Relaxed surfaces of Cu5Ni10V3Pb2 (Amm2)

Miller indices refer to the conventional cell with roughly a = 3.5 Å, b = 3.5 Å, c = 85.0 Å. A slab's termination, or an adsorbate's site, needn't be the most stable one. Unless it was free, the lattice is the bulk crystal's, which may come from another functional.

A (001) slab (10 Cu, 20 Ni, 4 Pb and 6 V atoms), relaxed in r2SCAN with the first 33 atoms held:
40
Lattice="3.5068 0 0 0 3.5122 0 0 0 54.2931" pbc="T T F"
Ni 0 0 13.138
Ni 1.753 1.756 13.138
Ni 0 1.756 14.822
V 1.753 0 14.851
Ni 0 0 16.62
Ni 1.753 1.756 16.62
Ni 1.753 0 18.383
V 0 1.756 18.388
Ni 0 0 20.159
Ni 1.753 1.756 20.159
V 1.753 0 21.93
Ni 0 1.756 21.931
Ni 0 0 23.702
Ni 1.753 1.756 23.703
Ni 1.753 0 25.474
V 0 1.756 25.474
Ni 0 0 27.245
Ni 1.753 1.756 27.245
V 1.753 0 29.018
Ni 0 1.756 29.021
Ni 0 0 30.782
Ni 1.753 1.756 30.782
Ni 1.753 0 32.58
V 0 1.756 32.558
Ni 0 0 34.27
Ni 1.753 1.756 34.263
Cu 1.753 0 36.055
Cu 0 1.756 36.079
Cu 0 0 37.906
Cu 1.753 1.756 37.888
Cu 1.753 0 39.716
Cu 0 1.756 39.737
Pb 0 0 41.978
Pb 0 1.756 7.327
Cu 0 0 9.529
Cu 1.753 1.756 9.53
Cu 1.753 0 11.348
Cu 0 1.756 11.345
Pb 1.753 1.756 44.711
Pb 0 0 47.048

A (119) slab (50 Cu, 100 Ni, 20 Pb and 30 V atoms), relaxed in r2SCAN with the first 75 atoms held:
200
Lattice="4.9632 0 0 -1.2235 43.8423 0 0 0 26.4227" pbc="T T F"
Cu 2.482 27.448 11.048
Cu 1.247 41.963 11.022
Cu 3.728 41.961 11.022
Cu 0 27.466 11.053
V 1.231 3.591 11.18
Ni 3.713 3.563 11.172
Ni -0.008 9.041 11.332
Ni 2.474 9.04 11.332
V 1.235 14.496 11.486
Ni 3.717 14.496 11.486
Ni -0.004 19.945 11.638
Ni 2.478 19.945 11.638
Pb 0.004 39.48 11.651
Cu 1.239 25.361 11.781
Cu 3.72 25.384 11.788
Ni -0.012 1.619 11.943
Ni 2.47 1.619 11.944
Ni 1.231 7.006 12.079
V 3.713 7.012 12.081
Pb 0 31.404 12.09
Ni -0.008 12.467 12.235
Ni 2.474 12.467 12.235
Ni 1.235 17.926 12.389
V 3.717 17.923 12.389
Ni -0.004 23.311 12.525
Ni 2.478 23.318 12.527
Cu 1.239 28.901 12.714
Cu 3.72 28.921 12.719
Cu 0.004 43.412 12.687
Cu 2.485 43.398 12.683
Ni -0.012 4.986 12.83
Ni 2.47 4.986 12.83
Pb 2.482 33.955 12.762
V 1.231 10.437 12.983
Ni 3.713 10.438 12.983
Ni -0.008 15.893 13.137
Ni 2.474 15.892 13.137
V 1.235 21.347 13.29
Ni 3.717 21.367 13.296
Cu -0.004 26.816 13.448
Pb 0 36.273 13.373
Cu 1.243 41.329 13.421
Cu 3.724 41.33 13.422
Cu 2.478 26.834 13.453
Ni 1.227 2.931 13.572
V 3.709 2.959 13.58
Ni -0.012 8.408 13.732
Ni 2.47 8.408 13.732
Ni 1.231 13.864 13.886
V 3.713 13.864 13.886
Ni -0.008 19.313 14.038
Ni 2.474 19.313 14.038
Pb 2.482 38.848 14.051
Cu 3.717 24.728 14.181
Cu 1.235 24.752 14.187
Ni -0.015 0.987 14.343
Ni 2.466 0.987 14.343
V 1.227 6.38 14.481
Ni 3.709 6.374 14.479
Pb 2.478 30.772 14.49
Ni -0.012 11.835 14.634
Ni 2.47 11.834 14.634
V 1.231 17.291 14.788
Ni 3.713 17.294 14.789
Ni -0.008 22.686 14.926
Ni 2.474 22.679 14.924
Cu 1.235 28.289 15.119
Cu 3.717 28.268 15.114
Cu 0 42.766 15.083
Cu 2.482 42.78 15.087
Ni -0.015 4.354 15.23
Ni 2.466 4.354 15.23
Pb -0.004 33.323 15.162
Ni 1.227 9.806 15.383
V 3.709 9.805 15.383
Ni 1.233 8.206 7.379
Pb 0.031 32.61 7.395
V 3.714 8.239 7.482
Ni -0.01 13.702 7.583
Ni 2.479 13.703 7.583
Ni 1.236 19.124 7.683
V 3.718 19.14 7.792
Ni 0.015 24.495 7.832
Ni 2.462 24.501 7.838
Cu 3.713 0.948 7.902
Cu 1.231 0.97 7.943
Cu 1.232 30.195 8.033
Cu 3.751 30.197 8.017
Pb 2.433 35.248 7.957
Ni 0.019 6.265 8.087
Ni 2.445 6.265 8.087
Ni 3.715 11.72 8.173
V 1.234 11.715 8.312
Ni 0.013 17.158 8.366
Ni 2.458 17.158 8.366
Ni 3.717 22.576 8.497
V 1.237 22.609 8.596
Cu 0.004 28.113 8.633
Cu 2.492 28.13 8.647
Cu 1.243 42.759 8.599
Cu 3.733 42.757 8.598
Pb -0.005 37.475 8.696
Ni 1.232 4.221 8.782
V 3.713 4.266 8.871
Ni -0.012 9.691 8.891
Ni 2.478 9.691 8.891
Ni 1.235 15.147 9.035
V 3.716 15.138 9.138
Pb 2.482 40.336 9.092
Ni -0.006 20.574 9.209
Ni 2.478 20.575 9.209
Cu 3.723 26.036 9.328
Cu 1.242 26.057 9.289
Ni -0.019 2.297 9.518
Ni 2.481 2.297 9.518
Ni 3.714 7.625 9.68
V 1.233 7.662 9.651
Pb 2.493 32.122 9.653
Ni -0.001 13.086 9.884
Ni 2.47 13.086 9.884
V 1.236 18.549 9.948
Ni 3.717 18.51 9.989
Ni -0.003 23.968 10.137
Ni 2.473 23.963 10.138
Pb -0.039 34.523 10.229
Cu 1.23 0.211 10.295
Cu 3.712 0.237 10.295
Cu 3.727 29.524 10.342
Cu 1.258 29.532 10.355
Ni -0.008 5.605 10.462
Ni 2.471 5.606 10.462
V 3.715 11.065 10.532
Ni 1.234 11.058 10.6
Ni 0.002 16.506 10.764
Ni 2.469 16.506 10.764
V 3.719 21.975 10.844
Ni 1.237 22 10.902
Pb 2.482 36.925 10.889
Ni -0.003 15.273 15.509
Ni 2.463 15.273 15.509
Ni 1.23 20.742 15.697
V 3.715 20.716 15.738
Cu -0.005 26.164 15.84
Cu 2.475 26.163 15.849
Cu 1.242 40.741 15.829
Cu 3.723 40.74 15.829
Pb 2.47 35.717 15.903
V 1.226 2.342 16.038
Ni 3.707 2.336 15.972
Ni -0.009 7.787 16.081
Ni 2.463 7.787 16.081
V 1.229 13.227 16.329
Ni 3.711 13.27 16.289
Ni -0.008 18.688 16.394
Ni 2.469 18.687 16.394
Pb 0.004 38.174 16.494
Cu 1.235 24.06 16.594
Cu 3.717 24.088 16.581
Ni 2.471 0.348 16.726
Ni 4.945 0.348 16.726
V 3.708 5.738 16.835
Ni 1.227 5.727 16.932
Pb -0.014 29.922 17.025
Ni -0.019 11.182 17.062
Ni 2.475 11.182 17.062
V 3.712 16.633 17.134
Ni 1.23 16.631 17.233
Ni -0.001 22.001 17.374
Ni 2.467 22.002 17.369
Pb 2.501 32.661 17.373
Cu 1.237 27.479 17.527
Cu 3.712 27.47 17.54
Cu 0.003 42.137 17.548
Ni 0.004 3.726 17.616
Ni 2.449 3.726 17.616
Cu 2.485 42.135 17.602
V 1.227 9.165 17.658
Ni 3.709 9.157 17.774
Ni 0.007 14.619 17.909
Ni 2.451 14.619 17.909
V 1.227 20.028 17.97
Ni 3.712 20.051 18.117
Pb -0.006 34.955 18.095
Cu 1.261 40.057 18.163
Cu 3.711 40.059 18.166
V 3.708 1.71 18.254
Cu -0.006 25.448 18.289
Cu 2.473 25.45 18.282
Ni 1.226 1.75 18.36
Ni -0.019 7.176 18.383
Ni 2.472 7.177 18.383
V 3.71 12.629 18.477
Ni 1.229 12.647 18.584
Ni -0.022 18.045 18.699
Ni 2.476 18.048 18.7
Pb 2.488 37.633 18.734
Cu 3.713 23.376 18.92
Cu 1.233 23.398 18.969
Ni 3.71 43.673 19.049
Ni 1.261 43.674 19.05

A (001) slab (10 Cu, 20 Ni, 4 Pb and 6 V atoms), relaxed in r2SCAN with the first 33 atoms held:
40
Lattice="3.5068 0 0 0 3.5122 0 0 0 54.3182" pbc="T T F"
Pb 0 1.756 12.34
Cu 0 0 14.58
Cu 1.753 1.756 14.579
Cu 1.753 0 16.392
Cu 0 1.756 16.406
Ni 0 0 18.198
Ni 1.753 1.756 18.198
V 1.753 0 19.911
Ni 0 1.756 19.882
Ni 0 0 21.68
Ni 1.753 1.756 21.681
Ni 1.753 0 23.443
V 0 1.756 23.448
Ni 0 0 25.219
Ni 1.753 1.756 25.219
V 1.753 0 26.991
Ni 0 1.756 26.991
Ni 0 0 28.762
Ni 1.753 1.756 28.763
Ni 1.753 0 30.534
V 0 1.756 30.535
Ni 0 0 32.305
Ni 1.753 1.756 32.305
V 1.753 0 34.078
Ni 0 1.756 34.081
Ni 0 0 35.842
Ni 1.753 1.756 35.843
Ni 1.753 0 37.64
V 0 1.756 37.618
Ni 0 0 39.33
Ni 1.753 1.756 39.323
Cu 1.753 0 41.116
Cu 0 1.756 41.139
Pb 0 1.756 7.23
Pb 1.753 0 9.539
Cu 1.753 1.756 42.938
Cu 0 0 42.972
Cu 1.753 0 44.777
Cu 0 1.756 44.802
Pb 0 0 47.017

A (119) slab (50 Cu, 100 Ni, 20 Pb and 30 V atoms), relaxed in r2SCAN with the first 76 atoms held:
200
Lattice="4.9632 0 0 -1.2235 43.8423 0 0 0 26.4027" pbc="T T F"
Ni 1.224 19.471 11.032
V 3.705 19.45 11.027
Pb 2.47 34.377 11.109
Cu -0.015 24.938 11.189
Cu 2.466 24.92 11.184
Cu 1.231 39.434 11.158
Cu 3.713 39.433 11.158
Ni 3.697 1.035 11.308
V 1.216 1.063 11.316
Ni -0.023 6.512 11.468
Ni 2.459 6.512 11.468
V 1.22 11.968 11.622
Ni 3.701 11.968 11.622
Ni -0.019 17.417 11.774
Ni 2.462 17.417 11.774
Pb -0.012 36.952 11.787
Cu 1.224 22.832 11.917
Cu 3.705 22.855 11.924
Ni 1.231 42.933 12.08
Ni 3.713 42.933 12.079
Ni 1.216 4.478 12.215
V 3.697 4.484 12.217
Pb -0.015 28.876 12.226
Ni -0.023 9.938 12.371
Ni 2.459 9.939 12.371
Ni 1.22 15.398 12.525
V 3.701 15.395 12.525
Ni -0.019 20.783 12.661
Ni 2.462 20.79 12.663
Cu 1.224 26.372 12.85
Cu -0.012 40.884 12.823
Cu 2.47 40.87 12.819
Cu 3.705 26.393 12.855
Pb 2.466 31.427 12.898
Ni -0.027 2.458 12.967
Ni 2.455 2.458 12.966
V 1.216 7.909 13.119
Ni 3.697 7.909 13.119
Ni -0.023 13.364 13.273
Ni 2.459 13.364 13.273
V 1.22 18.818 13.426
Ni 3.701 18.839 13.432
Pb -0.015 33.745 13.509
Cu -0.019 24.288 13.584
Cu 2.462 24.305 13.589
Cu 1.227 38.8 13.557
Cu 3.709 38.802 13.558
Ni 1.212 0.403 13.708
V 3.694 0.431 13.716
Ni -0.027 5.88 13.868
Ni 2.455 5.88 13.868
Ni 1.216 11.335 14.022
V 3.697 11.336 14.022
Ni -0.023 16.785 14.174
Ni 2.459 16.785 14.174
Pb 2.466 36.32 14.187
Cu 1.22 22.223 14.323
Cu 3.701 22.2 14.317
Ni 1.227 42.301 14.479
Ni 3.709 42.301 14.479
Ni 3.694 3.846 14.615
V 1.212 3.851 14.617
Pb 2.462 28.243 14.626
Ni -0.027 9.307 14.77
Ni 2.455 9.306 14.77
V 1.216 14.763 14.924
Ni 3.697 14.765 14.925
Ni -0.023 20.158 15.062
Ni 2.459 20.151 15.06
Cu 3.701 25.74 15.25
Cu -0.015 40.238 15.219
Cu 2.466 40.251 15.223
Cu 1.22 25.76 15.255
Pb -0.019 30.794 15.298
Ni -0.031 1.826 15.366
Ni 2.451 1.826 15.366
Ni 2.48 0.48 7.383
Ni 4.915 0.479 7.383
Ni 1.217 5.696 7.507
Pb 0.018 30.093 7.536
V 3.699 5.72 7.612
Ni -0.024 11.17 7.719
Ni 2.465 11.172 7.719
Ni 1.221 16.604 7.823
V 3.703 16.619 7.934
Cu 2.474 42.264 7.946
Ni -0.001 21.963 7.97
Ni 2.448 21.97 7.976
Cu -0.008 42.263 8.011
Pb 2.422 32.743 8.147
Ni -0.006 3.733 8.185
Ni 2.439 3.733 8.185
Cu 1.216 27.671 8.172
Cu 3.738 27.672 8.153
Ni 3.7 9.188 8.312
V 1.218 9.182 8.448
Ni -0.002 14.635 8.503
Ni 2.443 14.634 8.503
Ni 3.703 20.048 8.655
V 1.221 20.079 8.731
Cu 1.228 40.235 8.725
Cu 3.717 40.233 8.724
Cu -0.01 25.586 8.768
Cu 2.478 25.603 8.783
Ni 1.216 1.74 8.928
Pb -0.018 34.984 8.893
V 3.698 1.731 8.952
Ni -0.027 7.16 9.031
Ni 2.463 7.16 9.031
Ni 1.22 12.619 9.169
Pb 2.467 37.81 9.233
V 3.701 12.609 9.273
Ni -0.022 18.048 9.354
Ni 2.465 18.049 9.354
Cu 1.227 23.528 9.425
Cu 3.708 23.508 9.465
Ni 1.236 43.584 9.685
Ni 3.712 43.584 9.685
V 1.217 5.117 9.767
Ni 3.699 5.081 9.804
Pb 2.481 29.593 9.788
Ni -0.017 10.557 10.02
Ni 2.455 10.556 10.02
V 1.22 16.022 10.084
Ni 3.702 15.982 10.127
Ni -0.016 21.44 10.276
Ni 2.459 21.434 10.277
Pb -0.053 31.992 10.381
Cu -0.009 41.517 10.422
Cu 2.473 41.54 10.427
Cu 1.245 27.004 10.492
Cu 3.713 26.995 10.478
Ni -0.02 3.095 10.605
Ni 2.452 3.095 10.605
Ni 1.218 8.528 10.735
V 3.7 8.533 10.674
Ni -0.014 13.978 10.9
Ni 2.454 13.978 10.9
Ni 1.213 7.29 15.504
V 3.695 7.283 15.565
Ni -0.018 12.745 15.645
Ni 2.448 12.745 15.645
Ni 1.215 18.214 15.833
V 3.7 18.188 15.878
Cu -0.02 23.636 15.976
Cu 2.46 23.636 15.984
Pb 2.455 33.173 16.037
Cu 1.227 38.217 15.961
Cu 3.706 38.216 15.962
Ni 2.469 43.619 16.129
Ni -0.023 5.259 16.218
Ni 2.448 5.259 16.218
V -0.013 43.631 16.17
Ni 3.696 10.743 16.428
V 1.214 10.701 16.467
Ni -0.023 16.16 16.53
Ni 2.453 16.159 16.53
Pb -0.009 35.645 16.612
Cu 1.22 21.532 16.731
Cu 3.702 21.562 16.717
Ni 1.238 41.634 16.918
Ni 3.701 41.633 16.918
V 3.693 3.211 16.973
Ni 1.211 3.19 17.078
Ni -0.031 8.662 17.206
Ni 2.458 8.661 17.206
Pb -0.028 27.391 17.164
V 3.697 14.107 17.269
Ni 1.214 14.105 17.368
Ni -0.016 19.473 17.51
Ni 2.452 19.474 17.505
Pb 2.483 30.122 17.522
Cu 1.222 24.95 17.663
Cu 3.697 24.941 17.677
Cu -0.011 39.638 17.662
Cu 2.47 39.633 17.705
Ni -0.016 1.176 17.753
Ni 2.438 1.176 17.753
V 1.212 6.639 17.79
Ni 3.694 6.632 17.926
Ni -0.008 12.094 18.046
Ni 2.436 12.094 18.046
V 1.212 17.501 18.107
Pb -0.021 32.4 18.233
Ni 3.696 17.523 18.254
Cu 1.252 37.545 18.275
Cu 3.696 37.548 18.278
V 2.469 43.069 18.33
Cu -0.021 22.919 18.426
Cu 2.458 22.921 18.418
Ni -0.013 43.033 18.424
Ni -0.034 4.65 18.52
Ni 2.455 4.652 18.52
V 3.695 10.109 18.619
Ni 1.213 10.129 18.727
Ni -0.037 15.518 18.836
Ni 2.462 15.52 18.836
Pb 2.473 35.103 18.842
Cu 3.698 20.848 19.056
Cu 1.218 20.869 19.107

A (013) slab (30 Cu, 60 Ni, 12 Pb and 18 V atoms), relaxed in r2SCAN with the first 52 atoms held:
120
Lattice="3.5122 0 0 0 42.7213 0 0 0 27.2569" pbc="T T F"
Ni 1.756 24.216 11.421
V 0 38.494 11.417
Pb 1.756 8.523 11.601
Ni 0 22.468 11.638
Ni 1.756 36.738 11.635
V 1.756 20.705 11.857
Ni 0 34.989 11.852
Ni 0 19.006 12.068
Ni 1.756 33.226 12.07
Pb 1.756 3.501 12.225
Cu 1.756 17.211 12.29
V 0 31.468 12.288
Cu 0 1.278 12.5
Cu 0 15.398 12.515
Ni 1.756 29.709 12.507
Cu 1.756 13.581 12.741
Ni 0 27.952 12.725
Cu 1.756 42.188 12.725
Ni 1.756 26.194 12.943
Ni 0 40.409 12.946
Pb 0 11.357 13.017
V 0 24.434 13.161
Ni 1.756 38.739 13.153
Ni 1.756 22.683 13.378
Ni 0 36.954 13.375
Pb 0 6.36 13.637
Ni 0 20.9 13.6
V 1.756 35.199 13.592
Ni 1.756 19.229 13.807
Ni 0 33.442 13.81
Cu 0 17.45 14.028
Ni 1.756 31.683 14.028
Cu 1.756 1.496 14.24
Ni 0 29.926 14.247
Cu 1.756 15.632 14.253
Cu 0 13.818 14.478
V 1.756 28.167 14.465
Cu 0 42.418 14.463
Ni 0 26.41 14.683
Ni 1.756 40.625 14.686
Ni 1.756 24.647 14.901
V 0 38.926 14.897
Pb 1.756 8.955 15.082
Ni 0 22.899 15.118
Ni 1.756 37.169 15.115
V 1.756 21.137 15.337
Ni 0 35.421 15.332
Ni 0 19.438 15.548
Ni 1.756 33.658 15.55
Pb 1.756 3.933 15.705
Cu 1.756 17.643 15.77
V 0 31.9 15.768
Cu 1.756 0.335 7.24
Cu 0 41.312 7.394
Ni 1.756 39.611 7.72
V 0 37.99 8.008
Ni 1.756 36.368 8.21
Ni 0 34.54 8.407
Pb 1.756 2.834 8.593
Ni 1.756 32.705 8.669
Cu 0 0.685 8.907
V 0 31.041 8.897
Ni 1.756 29.371 9.085
Cu 1.756 41.644 9.195
Ni 0 27.525 9.282
Ni 0 39.919 9.439
Ni 1.756 25.683 9.539
Ni 1.756 38.272 9.672
V 0 24.006 9.774
Ni 0 36.536 9.913
Ni 1.756 22.316 9.965
V 1.756 34.741 10.025
Ni 0 20.507 10.177
Pb 0 5.868 10.334
Ni 0 32.978 10.347
Ni 1.756 18.811 10.417
Cu 0 17.035 10.583
Ni 1.756 31.25 10.565
Cu 1.756 1.023 10.718
Cu 1.756 15.233 10.778
Ni 0 29.519 10.777
V 1.756 27.722 10.895
Cu 0 13.5 11.037
Cu 0 41.961 10.961
Ni 0 25.947 11.216
Ni 1.756 40.183 11.199
Cu 0 1.686 15.935
Cu 0 15.876 16.01
Ni 1.756 30.105 15.963
Ni 0 28.381 16.192
Cu 1.756 42.602 16.166
Cu 1.756 14.111 16.256
Ni 0 40.823 16.336
Ni 1.756 26.653 16.408
Pb 0 11.86 16.571
Ni 1.756 39.127 16.577
V 0 24.887 16.728
Ni 1.756 23.09 16.842
Ni 0 37.314 16.789
V 1.756 35.613 16.973
Pb 0 7.011 17.102
Ni 0 21.342 17.085
Ni 0 33.926 17.204
Ni 1.756 19.683 17.313
Ni 1.756 32.089 17.44
Cu 0 17.937 17.558
Ni 0 30.276 17.645
Cu 1.756 16.179 17.789
V 1.756 28.597 17.851
Cu 0 14.354 17.996
Ni 0 26.927 18.086
Ni 1.756 25.085 18.345
Ni 0 23.248 18.541
Pb 1.756 9.717 18.55
V 1.756 21.624 18.734
Ni 0 19.958 19.011
Cu 1.756 18.208 19.328
Cu 0 16.374 19.501
Cu 1.756 14.587 19.677
Pb 0 12.411 19.999

A (115) slab (50 Cu, 100 Ni, 20 Pb and 30 V atoms), relaxed in r2SCAN with the first 73 atoms held:
200
Lattice="4.9632 0 0 -1.2312 42.8478 0 0 0 26.7125" pbc="T T F"
Ni 3.717 8.247 11.218
V 1.235 8.253 11.219
Cu 1.243 42.144 11.163
Cu 3.724 42.146 11.163
Ni -0.004 17.195 11.274
Ni 2.478 17.196 11.274
Cu 1.239 26.093 11.322
Cu 3.72 26.117 11.325
Pb 2.482 34.743 11.334
Ni -0.008 2.878 11.687
Ni 2.474 2.878 11.687
Ni 1.235 11.758 11.732
V 3.717 11.757 11.732
Pb 0 37.115 11.681
Ni -0.004 20.696 11.786
Ni 2.478 20.696 11.786
Cu 1.239 29.715 11.852
Cu 3.72 29.736 11.855
Pb 2.482 39.75 12.066
Ni -0.008 6.324 12.191
Ni 2.474 6.324 12.191
V 1.235 15.264 12.245
Ni 3.717 15.263 12.245
Ni -0.004 24.139 12.29
Ni 2.478 24.147 12.291
Cu 1.231 0.911 12.653
Cu 3.713 0.925 12.655
Ni -0.008 9.825 12.703
Ni 2.474 9.825 12.703
Ni 1.235 18.773 12.759
V 3.717 18.77 12.758
Cu -0.004 27.726 12.815
Cu 2.478 27.744 12.817
V 1.231 4.393 13.162
Ni 3.713 4.364 13.158
Ni -0.008 13.331 13.216
Ni 2.474 13.331 13.216
V 1.235 22.273 13.271
Ni 3.717 22.295 13.274
Pb 2.478 31.774 13.407
Cu 1.239 41.787 13.618
Cu 3.72 41.785 13.618
Ni 1.231 7.888 13.674
V 3.713 7.893 13.675
Ni -0.008 16.836 13.729
Ni 2.474 16.836 13.729
Cu 3.717 25.734 13.777
Cu 1.235 25.757 13.781
Pb -0.004 34.384 13.789
Ni -0.012 2.519 14.142
Ni 2.47 2.519 14.142
Pb 2.478 36.755 14.136
V 1.231 11.398 14.187
Ni 3.713 11.399 14.188
Ni -0.008 20.336 14.241
Ni 2.474 20.337 14.241
Cu 1.235 29.377 14.31
Cu 3.717 29.356 14.307
Pb -0.004 39.391 14.522
Ni -0.012 5.964 14.646
Ni 2.47 5.964 14.646
Ni 1.231 14.904 14.7
V 3.713 14.905 14.701
Ni -0.008 23.788 14.746
Ni 2.474 23.78 14.745
Cu 1.227 0.566 15.11
Cu 3.709 0.552 15.108
Ni -0.012 9.465 15.159
Ni 2.47 9.466 15.159
V 1.231 18.411 15.214
Ni 3.713 18.414 15.214
Cu -0.008 27.385 15.273
Cu 2.474 27.367 15.27
Ni -0.012 7.065 7.425
Ni 2.482 7.065 7.425
Ni 3.719 15.912 7.434
V 1.237 15.923 7.539
Ni 0.025 24.764 7.477
Ni 2.469 24.773 7.488
Cu 1.234 1.746 7.739
Cu 3.715 1.773 7.782
Ni -0.006 10.533 7.908
Ni 2.477 10.533 7.908
Ni 1.238 19.47 7.936
V 3.72 19.476 8.044
Cu 0.004 28.444 7.98
Cu 2.489 28.446 7.989
Ni 3.716 5.14 8.228
Ni -0.023 14.038 8.336
Ni 2.495 14.038 8.336
V 1.235 5.173 8.361
Ni 3.722 22.947 8.366
V 1.239 22.992 8.461
Pb 2.514 32.476 8.64
Ni 1.235 8.655 8.717
Cu 1.248 42.66 8.669
Cu 3.72 42.661 8.668
V 3.717 8.632 8.83
Ni -0.003 17.545 8.784
Ni 2.478 17.545 8.784
Cu 1.243 26.465 8.766
Cu 3.728 26.451 8.808
Pb -0.019 35.091 8.971
Ni 0.001 3.284 9.184
Ni 2.468 3.284 9.184
Ni 3.717 12.103 9.216
V 1.236 12.113 9.321
Ni -0.001 21.052 9.304
Ni 2.479 21.053 9.303
Cu 1.254 30.099 9.362
Cu 3.72 30.087 9.368
Pb 2.481 37.448 9.428
Pb -0.003 40.313 9.429
V 3.718 15.606 9.747
Ni -0.002 6.686 9.781
Ni 2.471 6.686 9.782
Ni 1.237 15.573 9.792
Ni 0.006 24.517 9.843
Ni 2.482 24.51 9.844
Cu 1.234 1.326 10.199
Cu 3.715 1.296 10.205
Ni -0.005 10.182 10.292
Ni 2.476 10.182 10.292
V 1.237 19.127 10.255
Ni 3.719 19.12 10.309
Cu 0.003 28.098 10.364
Cu 2.478 28.074 10.367
Ni 1.234 4.717 10.701
V 3.715 4.745 10.661
Ni -0.013 13.669 10.786
Ni 2.484 13.669 10.786
V 3.721 22.622 10.772
Ni 1.239 22.655 10.828
Pb 0.018 32.152 10.909
Ni 1.23 4.007 15.605
Ni -0.017 12.994 15.646
Ni 2.479 12.993 15.646
V 3.712 4.035 15.661
Ni 1.231 21.951 15.735
V 3.712 21.923 15.778
Ni 3.711 7.54 16.123
Ni -0.009 16.481 16.141
Ni 2.471 16.481 16.141
Pb -0.02 31.366 16.052
Cu 1.24 41.469 16.075
Cu 3.72 41.47 16.076
V 1.23 7.531 16.179
Cu 1.227 25.355 16.24
Cu 3.712 25.382 16.228
Pb 2.497 33.947 16.31
Ni -0.006 2.146 16.589
Ni 2.467 2.145 16.59
Ni 1.23 11.089 16.64
V 3.712 11.056 16.685
Ni -0.008 19.981 16.65
Ni 2.466 19.98 16.651
Pb -0.009 36.454 16.741
Cu 1.231 28.932 16.782
Cu 3.708 28.943 16.788
Pb 2.494 38.974 17.015
Ni -0.009 5.605 17.13
Ni 2.47 5.605 17.13
V 1.231 14.549 17.112
Ni 3.712 14.56 17.217
Ni 2.464 23.404 17.25
Ni -0.003 23.395 17.252
Cu 3.716 0.196 17.632
Ni -0.01 9.117 17.648
Ni 2.47 9.117 17.648
V 3.712 18.034 17.601
Cu 1.234 0.196 17.687
Ni 1.23 18.012 17.718
Cu -0.017 26.901 17.792
Cu 2.462 26.905 17.781
V 1.233 3.665 17.973
Ni 3.713 3.703 18.062
Ni -0.029 12.623 18.096
Ni 2.49 12.623 18.096
V 1.227 21.495 18.067
Ni 3.71 21.544 18.21
V 3.712 7.189 18.387
Ni 1.231 7.19 18.497
Ni -0.011 16.131 18.523
Ni 2.472 16.131 18.523
Pb 2.432 30.861 18.521
Cu 1.236 41.041 18.467
Cu 3.747 41.037 18.466
Pb 0.024 33.65 18.623
Cu 3.711 24.922 18.654
Cu 1.228 24.951 18.698
V 1.23 10.738 18.893
Ni 0.012 1.89 18.956
Ni 2.455 1.888 18.956
Ni 3.712 10.749 18.998
Ni -0.018 19.609 19.004
Ni 2.479 19.608 19.005
Pb 2.458 35.967 19.014
Cu 1.2 28.475 19.181
Cu 3.698 28.475 19.175
Pb 0.018 38.699 19.31
